Relaxed structures: amorphous SiO2/HfO2 with an oxide layer of 50% Al and 50% Li

Each slab has the added oxide between SiO2 below and HfO2 above. Learned potentials melted, quenched and relaxed it. DFT then relaxed only its middle, for up to 12 steps.

A slab (Al4Hf24Li4O104Si24), relaxed in r2SCAN:
160
Lattice="10.5 0 0 0 10.5 0 0 0 28" pbc="T T F"
O 4.651 5.591 5.241
O 7.371 4.934 5.269
O 1.428 1.684 5.516
O 9.384 2.866 5.511
O 2.756 3.813 5.477
O 6.246 7.569 5.456
O 9.777 0.232 5.781
Si 6.162 5.963 5.758
O 4.251 1.66 5.943
Si 10.389 1.69 6.085
O 6.855 2.518 6.121
Si 8.045 3.649 6.097
Si 3.29 5.213 6.06
O 2.093 6.323 6.072
O 6.211 10.37 6.082
Si 2.782 2.344 6.165
O 8.3 8.687 6.229
O 0.492 8.458 6.419
Si 6.706 8.83 6.402
Si 5.757 1.38 6.556
Si 9.676 9.382 6.665
Si 1.117 7.121 7.111
O 6.214 5.723 7.364
O 8.59 4.231 7.537
O 3.717 4.89 7.59
O 10.267 6.33 7.597
O 10.495 1.789 7.716
O 2.528 2.356 7.784
O 6.161 8.542 7.899
O 5.701 1.542 8.169
O 9.468 9.701 8.235
O 0.676 4.146 8.401
Si 9.78 4.975 8.363
Si 5.046 5.304 8.396
O 2.06 7.514 8.382
Si 1.121 2.605 8.558
O 5.494 3.985 9.193
O 5.183 6.566 9.43
Si 6.097 7.931 9.372
Si 5.738 2.416 9.569
Si 9.046 8.899 9.634
O 7.736 7.886 9.665
Si 1.506 7.728 9.91
O 1.341 1.998 9.984
O 9.534 5.249 9.95
O 10.456 8.197 10
O 5.209 8.891 10.336
O 7.045 2.198 10.448
Li 8.689 1.379 10.452
O 4.424 2.036 10.499
O 2.521 8.775 10.598
O 1.45 6.307 10.671
O 8.684 9.915 10.861
Si 0.17 5.412 11.143
Si 3.94 8.988 11.338
Si 1.053 2.451 11.501
O 0.866 4.041 11.59
O 10.131 1.762 11.761
Si 3.949 1.643 11.977
O 3.992 10.482 12.066
O 2.413 2.051 12.288
Li 6.795 2.491 12.313
O 9.953 6.008 12.436
Si 8.146 9.566 12.433
O 6.591 9.951 12.484
O 4.064 8.073 12.66
O 8.291 7.981 12.787
O 4.93 2.269 13.151
Al 9.542 1.542 13.383
O 9.048 10.411 13.435
O 8.26 2.735 13.631
Si 9.171 6.854 13.563
Hf 5.207 9.76 13.926
O 0.449 1.999 14.269
Al 3.647 7.401 14.316
O 8.156 5.873 14.383
O 10.167 7.519 14.613
O 3.881 0.588 14.845
O 3.209 5.823 14.884
O 5.198 8.022 14.887
O 2.408 8.516 14.883
Hf 8.231 3.952 15.128
O 6.674 10.221 15.113
Hf 4.506 2.39 15.226
Li 6.944 7.388 15.232
O 2.574 3.273 15.429
O 6.185 3.968 15.486
Si 0.994 2.73 15.556
Al 0.964 7.949 15.609
Li 2.301 10.309 15.612
O 10.37 3.952 15.903
O 1.099 1.575 16.715
O 8.11 2.63 16.656
Hf 2.918 5.137 16.682
O 5.42 1.303 16.764
O 1.354 6.621 16.794
O 0.588 9.274 16.821
O 7.679 8.083 17.026
Hf 6.71 9.979 17.007
O 4.724 6.11 17.125
O 8.327 5.236 17.241
O 8.647 0.086 17.417
O 4.326 3.571 17.367
Hf 6.176 4.682 17.414
Al 10.181 4.551 17.684
O 1.492 4.052 17.85
Si 10.011 9.847 17.895
O 5.335 9.017 17.961
Hf 8.228 1.995 18.451
Hf 8.327 6.953 18.452
Hf 4.915 1.953 18.554
Hf 1.273 2.195 18.592
Hf 1.313 7.463 18.648
O 9.854 3.139 18.739
Hf 4.502 7.455 18.651
O 2.848 8.597 18.705
O 6.551 3.277 18.793
O 9.843 8.48 18.797
O 10.139 5.906 18.937
O 10.407 0.544 18.983
O 6.577 0.693 19.01
O 3.049 1.265 18.975
O 2.888 6.032 19.002
O 6.496 6.175 19.011
O 1.29 1.904 20.705
O 4.785 1.903 20.699
O 8.294 1.906 20.697
O 1.291 7.153 20.701
O 4.788 7.154 20.701
O 8.292 7.157 20.699
O 1.289 4.631 20.895
O 4.786 4.632 20.89
O 8.288 4.634 20.892
O 1.291 9.88 20.893
O 4.787 9.882 20.897
O 8.291 9.886 20.893
Hf 3.038 0.5 21.19
Hf 6.539 0.499 21.184
Hf 10.042 0.502 21.186
Hf 3.037 5.752 21.186
Hf 6.537 5.751 21.184
Hf 10.038 5.751 21.185
Hf 1.288 3.167 22.287
Hf 4.787 3.165 22.28
Hf 8.288 3.165 22.28
Hf 1.289 8.416 22.284
Hf 4.788 8.415 22.285
Hf 8.29 8.418 22.281
O 6.54 1.876 22.65
O 3.04 1.877 22.659
O 10.039 1.876 22.656
O 3.038 4.318 22.712
O 6.535 4.315 22.706
O 10.036 4.317 22.71
O 3.038 7.126 22.656
O 6.54 7.126 22.653
O 10.039 7.128 22.653
O 3.037 9.567 22.717
O 6.539 9.567 22.71
O 10.039 9.569 22.711

A slab (Al4Hf24Li4O104Si24), relaxed in r2SCAN:
160
Lattice="10.5 0 0 0 10.5 0 0 0 28" pbc="T T F"
O 0.847 8.879 5.169
O 0.932 1.259 5.384
O 0.265 6.257 5.496
O 2.784 7.264 5.511
Si 1.23 7.497 5.939
Si 0.783 10.255 6.02
O 1.045 3.868 6.089
O 5.348 8.243 6.121
O 8.918 4.305 6.158
O 4.71 5.647 6.249
Si 10.377 4.962 6.402
Si 4.135 7.156 6.368
Si 1.398 2.364 6.513
O 9.794 10.191 6.616
O 8.168 1.87 6.739
O 2.973 2.084 6.815
O 4.761 0.127 6.905
O 6.418 3.913 6.936
O 2.071 10.156 7.038
Si 7.937 3.423 7.113
O 7.31 9.97 7.121
Si 5.804 9.42 7.189
Si 8.584 0.428 7.363
Si 3.33 0.616 7.444
Si 5.347 4.935 7.564
O 1.03 7.616 7.568
O 0.608 2.029 7.894
O 3.703 7.353 7.927
O 10.328 5.417 7.965
O 4.253 4.157 8.474
O 5.888 6.121 8.586
O 8.192 3.64 8.686
Si 0.256 6.779 8.733
O 5.713 8.797 8.693
O 9.165 0.664 8.885
Si 4.938 7.411 8.983
O 3.46 0.611 9.052
Si 10.283 1.742 9.394
O 9.633 7.711 9.447
O 1.288 6.226 9.904
Si 4.652 3.525 9.978
O 6.209 2.957 10.101
Si 7.837 3.433 10.229
O 1.095 1.344 10.271
Si 2.712 1.112 10.416
O 9.284 2.594 10.479
O 3.543 2.516 10.596
O 4.653 7.522 10.551
O 4.45 4.85 10.864
Si 9.436 8.086 11.028
O 7.74 4.721 11.237
Li 4.795 9.436 11.45
Si 1.342 6.344 11.533
O 2.964 10.495 11.549
Si 4.4 6.256 11.56
O 7.941 7.648 11.592
O 9.206 9.623 11.593
O 0.214 7.475 11.799
O 2.896 6.631 12.023
O 6.548 10.034 12.354
O 0.92 5.092 12.464
Si 7.865 9.105 12.454
Si 6.958 5.141 12.646
O 5.666 6.275 12.598
O 6.071 3.788 12.9
Al 2.688 9.848 13.22
O 4.319 9.19 13.442
O 1.583 8.623 13.732
O 4.977 1.497 13.841
O 7.983 5.477 13.815
Al 5.597 10.312 13.859
O 2.53 3.666 13.982
Si 1.437 4.821 14.006
O 8.038 8.776 14.011
Si 5.916 2.804 14.144
Li 4.689 7.429 14.077
O 2.38 0.65 14.295
O 7.372 2.302 14.582
O 2.094 6.205 14.626
O 0.142 4.392 14.919
Si 1.261 7.608 14.898
Hf 3.15 2.162 15.068
Al 9.157 5.561 15.124
O 10.216 7.058 15.071
O 5.028 3.531 15.313
O 5.777 7.155 15.519
O 6.142 10.101 15.543
Hf 7.439 8.382 15.864
Al 8.018 2.714 16.083
O 8.706 4.289 16.391
O 1.446 8.213 16.415
O 1.77 2.443 16.535
O 8.368 6.589 16.559
O 9.328 1.838 16.878
O 9.047 9.098 16.9
O 4.163 1.64 16.95
Hf 0.161 3.519 17.088
O 3.892 8.817 17.069
O 3.606 5.323 17.169
Hf 4.961 7.048 17.313
Hf 10.191 7.505 17.296
Li 10.2 0.111 17.373
O 6.827 2.778 17.389
Hf 5.051 3.782 17.367
O 0.428 5.483 17.413
Hf 5.25 10.328 17.419
O 6.382 8.449 17.723
O 6.172 5.406 17.993
O 1.471 0.146 18.213
Hf 8.145 5.352 18.341
Hf 2.611 1.796 18.481
Hf 2.477 8.944 18.529
O 6.665 0.381 18.598
Hf 2.177 5.555 18.648
Hf 8.142 1.639 18.689
O 1.431 3.547 18.73
O 1.206 7.387 18.814
Li 7.859 9.182 18.832
O 9.122 3.626 18.93
O 3.895 0.072 19.035
O 4.063 3.364 19.011
O 9.064 6.972 18.995
O 3.756 7.095 19.048
O 9.313 0.172 19.095
O 2.711 1.855 20.68
O 7.958 1.853 20.677
O 2.706 5.347 20.682
O 7.955 5.347 20.684
O 2.709 8.846 20.683
O 7.957 8.844 20.682
O 5.235 1.848 20.872
O 10.483 1.849 20.877
O 5.232 5.347 20.879
O 10.481 5.348 20.885
O 5.233 8.847 20.877
O 10.483 8.846 20.88
Hf 4.121 0.098 21.166
Hf 9.371 0.098 21.164
Hf 4.118 3.597 21.165
Hf 9.368 3.598 21.169
Hf 4.118 7.095 21.166
Hf 9.368 7.097 21.172
Hf 1.456 1.848 22.264
Hf 6.705 1.848 22.261
Hf 1.454 5.346 22.269
Hf 6.703 5.346 22.267
Hf 1.454 8.846 22.267
Hf 6.703 8.846 22.265
O 2.749 0.1 22.636
O 7.997 0.1 22.631
O 2.747 3.597 22.639
O 7.997 3.596 22.641
O 2.746 7.097 22.637
O 7.996 7.097 22.642
O 0.308 0.098 22.69
O 5.558 0.099 22.69
O 0.306 3.596 22.696
O 5.556 3.596 22.69
O 0.306 7.099 22.7
O 5.555 7.098 22.693
